Relaxed structures: Pnnm FeSe2(010) on P42/mnm ZnSb2O6(101)

3 cells of FeSe2(010) on 1 of ZnSb2O6(101), with [100] along [010]; the film is strained by −2.2% and −2.9% in the plane and +0.9% along its normal. The learned potential PET-MAD placed the film on the substrate, for up to three pairs of terminations. DFT then relaxed up to 6 Å on each side of the interface, with the rest of the substrate held and the rest of the film rigid, and the same atoms of each slab alone.

The interface (24 Fe, 60 O, 20 Sb, 48 Se and 10 Zn atoms), relaxed in r2SCAN+rVV10:
162
Lattice="4.6675 0 0 0 10.4047 0 0 0 57.6" pbc="T T F"
O 4.125 0.26 6.717
O 1.108 3.724 6.876
Zn 0.16 2.076 7.121
O 3.808 7.934 8.068
O 3.279 2.698 8.286
Sb 2.13 4.41 8.328
O 1.391 6.194 8.333
Sb 4.586 9.723 8.291
O 1.143 0.91 8.465
O 3.724 5.131 9.311
Sb 4.66 6.895 9.539
O 3.366 10.377 9.649
Sb 2.384 1.681 9.748
O 0.959 8.677 9.657
O 1.4 3.418 9.852
O 3.275 7.452 10.911
O 3.745 2.321 11
Zn 4.654 4.18 11.079
O 0.921 5.992 11.101
Zn 2.319 9.288 11.055
O 1.42 0.755 11.205
O 3.21 4.779 12.336
Sb 0 1.361 12.443
Sb 2.334 6.563 12.443
O 3.774 9.972 12.36
O 0.93 3.102 12.609
O 1.404 8.304 12.609
O 3.264 2.036 13.675
O 3.737 7.238 13.675
Sb 2.334 3.777 13.841
Sb 0 8.979 13.841
O 0.885 0.365 13.933
O 1.449 5.567 13.933
O 3.737 4.361 15.119
O 3.264 9.564 15.119
Zn 2.334 1.015 15.228
Zn 0 6.217 15.228
O 1.404 2.87 15.337
O 0.93 8.073 15.337
O 3.783 1.665 16.523
O 3.218 6.867 16.523
Sb 0 3.455 16.614
Sb 2.334 8.657 16.614
O 0.93 5.196 16.781
O 1.404 10.398 16.781
O 3.264 4.13 17.846
O 3.737 9.332 17.846
Sb 0 0.668 18.013
Sb 2.334 5.871 18.013
O 0.885 2.458 18.104
O 1.449 7.661 18.104
O 3.264 1.253 19.29
O 3.737 6.455 19.29
Zn 2.334 3.109 19.399
Zn 0 8.311 19.399
O 1.404 4.964 19.508
O 0.93 10.166 19.508
O 3.783 3.759 20.695
O 3.218 8.961 20.695
Sb 2.334 0.346 20.786
Sb 0 5.549 20.786
O 1.404 2.087 20.953
O 0.93 7.29 20.953
O 3.737 1.021 22.018
O 3.264 6.224 22.018
Sb 4.657 2.762 22.205
Sb 2.347 7.96 22.153
O 0.872 4.555 22.291
O 1.468 9.752 22.291
O 3.791 8.557 23.375
O 3.252 3.344 23.507
Zn 0.026 0.014 23.567
Zn 2.294 5.169 23.591
O 0.944 1.862 23.693
O 1.434 7.059 23.651
O 3.294 0.672 24.876
O 3.711 5.831 24.862
Sb 4.657 7.595 24.854
Sb 2.305 2.473 25.038
O 1.313 4.18 25.237
O 0.872 9.366 25.231
O 3.234 8.296 25.982
O 3.611 3.15 26.328
O 0.858 6.641 26.338
Sb 2.362 10.066 26.275
Sb 4.494 4.871 26.431
O 1.493 1.407 26.49
Zn 2.311 7.333 27.472
O 3.168 5.661 27.783
O 2.43 9.366 28.078
Se 0.177 0.675 28.985
Se 0.339 4.091 29.034
Se 0.294 7.644 29.083
Fe 3.673 5.837 29.761
Fe 3.54 9.373 29.815
Fe 3.611 2.381 29.88
Se 2.183 0.687 30.53
Se 2.303 4.141 30.523
Se 2.224 7.587 30.555
Se 4.564 2.394 31.923
Se 4.565 5.878 31.906
Se 4.549 9.345 31.907
Fe 1.228 0.669 32.679
Fe 1.241 4.142 32.654
Fe 1.24 7.602 32.689
Se 2.582 2.404 33.441
Se 2.593 5.871 33.438
Se 2.588 9.342 33.438
Se 0.254 0.667 34.804
Se 0.254 4.135 34.804
Se 0.254 7.604 34.804
Fe 3.571 2.404 35.568
Fe 3.571 5.873 35.568
Fe 3.571 9.341 35.568
Se 2.219 0.677 36.332
Se 2.219 4.146 36.332
Se 2.219 7.614 36.332
Se 4.554 2.411 37.7
Se 4.554 5.879 37.7
Se 4.554 9.347 37.7
Fe 1.237 0.671 38.466
Fe 1.237 4.14 38.466
Fe 1.237 7.608 38.466
Se 2.587 2.402 39.23
Se 2.587 5.87 39.23
Se 2.587 9.339 39.23
Se 0.254 0.667 40.6
Se 0.254 4.135 40.6
Se 0.254 7.604 40.6
Fe 3.571 2.404 41.364
Fe 3.571 5.873 41.364
Fe 3.571 9.341 41.364
Se 2.219 0.677 42.128
Se 2.219 4.146 42.128
Se 2.219 7.614 42.128
Se 4.554 2.411 43.496
Se 4.554 5.879 43.496
Se 4.554 9.347 43.496
Fe 1.237 0.671 44.262
Fe 1.237 4.14 44.262
Fe 1.237 7.608 44.262
Se 2.587 2.402 45.026
Se 2.587 5.87 45.026
Se 2.587 9.339 45.026
Se 0.256 0.669 46.389
Se 0.256 4.137 46.389
Se 0.256 7.605 46.389
Fe 3.566 2.402 47.152
Fe 3.566 5.87 47.152
Fe 3.566 9.338 47.152
Se 2.237 0.67 47.924
Se 2.237 4.138 47.924
Se 2.237 7.606 47.924
Se 4.559 2.402 49.34
Se 4.559 5.871 49.34
Se 4.559 9.339 49.34
Fe 1.329 0.667 49.936
Fe 1.329 4.136 49.936
Fe 1.329 7.604 49.936
Se 2.596 2.403 50.892
Se 2.596 5.871 50.892
Se 2.596 9.339 50.892

The strained slab of Pnnm FeSe2(010) alone (24 Fe and 48 Se atoms), relaxed in r2SCAN+rVV10:
72
Lattice="4.6675 0 0 0 10.4047 0 0 0 35.84" pbc="T T F"
Se 0.229 0.68 6.943
Se 0.229 4.148 6.943
Se 0.229 7.616 6.943
Fe 3.621 2.414 7.885
Fe 3.621 5.882 7.885
Fe 3.621 9.351 7.885
Se 2.225 0.68 8.518
Se 2.225 4.148 8.518
Se 2.225 7.616 8.518
Se 4.558 2.414 9.919
Se 4.558 5.882 9.919
Se 4.558 9.351 9.919
Fe 1.224 0.68 10.676
Fe 1.224 4.148 10.676
Fe 1.224 7.616 10.676
Se 2.576 2.414 11.445
Se 2.576 5.883 11.445
Se 2.576 9.351 11.445
Se 0.242 0.679 12.808
Se 0.242 4.147 12.808
Se 0.242 7.615 12.808
Fe 3.56 2.416 13.573
Fe 3.56 5.884 13.573
Fe 3.56 9.352 13.573
Se 2.207 0.689 14.336
Se 2.207 4.157 14.336
Se 2.207 7.625 14.336
Se 4.543 2.422 15.705
Se 4.543 5.89 15.705
Se 4.543 9.358 15.705
Fe 1.226 0.683 16.471
Fe 1.226 4.151 16.471
Fe 1.226 7.619 16.471
Se 2.576 2.414 17.234
Se 2.576 5.882 17.234
Se 2.576 9.35 17.234
Se 0.242 0.679 18.604
Se 0.242 4.147 18.604
Se 0.242 7.615 18.604
Fe 3.56 2.416 19.369
Fe 3.56 5.884 19.369
Fe 3.56 9.352 19.369
Se 2.207 0.689 20.132
Se 2.207 4.157 20.132
Se 2.207 7.625 20.132
Se 4.543 2.422 21.501
Se 4.543 5.89 21.501
Se 4.543 9.358 21.501
Fe 1.226 0.683 22.267
Fe 1.226 4.151 22.267
Fe 1.226 7.619 22.267
Se 2.576 2.414 23.03
Se 2.576 5.882 23.03
Se 2.576 9.35 23.03
Se 0.245 0.68 24.394
Se 0.245 4.148 24.394
Se 0.245 7.616 24.394
Fe 3.555 2.413 25.156
Fe 3.555 5.881 25.156
Fe 3.555 9.35 25.156
Se 2.226 0.681 25.929
Se 2.226 4.149 25.929
Se 2.226 7.617 25.929
Se 4.548 2.414 27.344
Se 4.548 5.882 27.344
Se 4.548 9.35 27.344
Fe 1.317 0.679 27.941
Fe 1.317 4.147 27.941
Fe 1.317 7.615 27.941
Se 2.585 2.414 28.896
Se 2.585 5.883 28.896
Se 2.585 9.351 28.896
